Relaxed structures from a DFT study of Al(N(CH3)2) adsorbed on Mo(321)

They can include metastable forms and reference structures, such as a clean host or a free molecule. Learned potentials proposed many of the starting structures, and made any amorphous part.

A slab (AlC2H6Mo66N), relaxed in rev-vdW-DF2 with the first 30 atoms held:
76
Lattice="9.9571 0 0 -1.9914 11.1768 0 0 0 25" pbc="T T F"
Mo 0 0 6
Mo 7.966 1.863 6
Mo 5.974 3.726 6
Mo 3.983 5.588 6
Mo 1.991 7.451 6
Mo 0 9.314 6
Mo 2.987 0.532 6.841
Mo 0.996 2.395 6.841
Mo 8.961 4.258 6.841
Mo 6.97 6.121 6.841
Mo 4.978 7.983 6.841
Mo 2.987 9.846 6.841
Mo 5.974 1.065 7.683
Mo 3.983 2.927 7.683
Mo 1.991 4.79 7.683
Mo 0 6.653 7.683
Mo 7.966 8.516 7.683
Mo 5.974 10.379 7.683
Mo 8.961 1.597 8.525
Mo 6.97 3.46 8.525
Mo 4.978 5.322 8.525
Mo 2.987 7.185 8.525
Mo 0.996 9.048 8.525
Mo -0.996 10.911 8.525
Mo 3.983 0.266 9.366
Mo 1.991 2.129 9.366
Mo 0 3.992 9.366
Mo 7.966 5.854 9.366
Mo 5.974 7.717 9.366
Mo 3.983 9.58 9.366
Mo 6.992 0.781 10.217
Mo 4.995 2.652 10.199
Mo 3.009 4.518 10.216
Mo 1.016 6.386 10.214
Mo -0.976 8.243 10.217
Mo 6.987 10.105 10.226
Mo 0.041 1.3 11.071
Mo 8.003 3.164 11.059
Mo 6.017 5.036 11.067
Mo 4.025 6.9 11.066
Mo 2.033 8.759 11.07
Mo 0.038 10.619 11.07
Mo 3.007 1.847 11.895
Mo 1.047 3.719 11.887
Mo -0.959 5.57 11.916
Mo 7.012 7.417 11.915
Mo 5.011 9.292 11.92
Mo 3.024 11.143 11.888
Mo 5.956 2.386 12.7
Mo 7.985 0.509 12.826
Mo 3.998 4.269 12.753
Mo 2.014 6.117 12.772
Mo 0.033 7.978 12.773
Mo 7.996 9.822 12.787
Mo 0.976 1.067 13.491
Mo 8.988 2.935 13.492
Mo 6.938 4.787 13.548
Mo 4.956 6.655 13.486
Mo 2.964 8.552 13.498
Mo 1 10.4 13.485
Mo 3.964 1.615 14.186
Mo 1.975 3.459 14.213
Mo -0.024 5.307 14.23
Mo 7.951 7.147 14.233
Mo 5.949 8.998 14.243
Mo 4.046 10.869 14.34
Al 7.049 2.156 15.065
N 6.556 0.76 16.3
H 6.545 11.169 16.377
H 4.622 1.554 16.728
C 7.652 0.085 17.027
C 5.421 0.965 17.218
H 5.349 10.252 17.354
H 4.987 0.002 17.537
H 7.94 0.662 17.926
H 5.737 1.524 18.119

A slab (AlC2H6Mo66N), relaxed in rev-vdW-DF2 with the first 30 atoms held:
76
Lattice="9.9571 0 0 -1.9914 11.1768 0 0 0 25" pbc="T T F"
Mo 0 0 6
Mo 7.966 1.863 6
Mo 5.974 3.726 6
Mo 3.983 5.588 6
Mo 1.991 7.451 6
Mo 0 9.314 6
Mo 2.987 0.532 6.841
Mo 0.996 2.395 6.841
Mo 8.961 4.258 6.841
Mo 6.97 6.121 6.841
Mo 4.978 7.983 6.841
Mo 2.987 9.846 6.841
Mo 5.974 1.065 7.683
Mo 3.983 2.927 7.683
Mo 1.991 4.79 7.683
Mo 0 6.653 7.683
Mo 7.966 8.516 7.683
Mo 5.974 10.379 7.683
Mo 8.961 1.597 8.525
Mo 6.97 3.46 8.525
Mo 4.978 5.322 8.525
Mo 2.987 7.185 8.525
Mo 0.996 9.048 8.525
Mo -0.996 10.911 8.525
Mo 3.983 0.266 9.366
Mo 1.991 2.129 9.366
Mo 0 3.992 9.366
Mo 7.966 5.854 9.366
Mo 5.974 7.717 9.366
Mo 3.983 9.58 9.366
Mo 6.986 0.789 10.212
Mo 4.995 2.654 10.217
Mo 3.004 4.522 10.223
Mo 1.018 6.374 10.213
Mo -0.978 8.241 10.202
Mo 6.988 10.103 10.216
Mo 0.038 1.308 11.063
Mo 7.997 3.171 11.066
Mo 6.011 5.035 11.066
Mo 4.012 6.907 11.085
Mo 2.042 8.75 11.053
Mo 0.046 10.626 11.071
Mo 3.017 1.847 11.903
Mo 1.032 3.696 11.903
Mo -0.963 5.564 11.9
Mo 6.996 7.433 11.894
Mo 5.019 9.296 11.91
Mo 3.026 11.134 11.922
Mo 0.007 7.981 12.715
Mo 7.97 0.532 12.77
Mo 5.978 2.394 12.762
Mo 4.008 4.253 12.781
Mo 2.025 6.105 12.811
Mo 7.972 9.836 12.755
Mo 0.952 1.087 13.485
Mo 8.899 2.913 13.484
Mo 6.949 4.818 13.493
Mo 5.013 6.669 13.482
Mo 0.956 10.399 13.471
Mo 2.996 8.51 13.61
Mo 3.94 1.597 14.208
Mo 1.949 3.436 14.24
Mo -0.028 5.241 14.236
Mo 6.036 9.037 14.219
Mo 3.987 10.931 14.229
Mo 8.027 7.189 14.273
Al 0.913 7.547 15.122
N 2.529 8.188 15.902
H 3.434 6.266 15.976
H 1.724 10.105 16.353
C 3.419 7.207 16.549
H 4.454 7.598 16.601
C 2.489 9.405 16.722
H 3.476 9.927 16.703
H 3.079 6.988 17.58
H 2.273 9.165 17.781
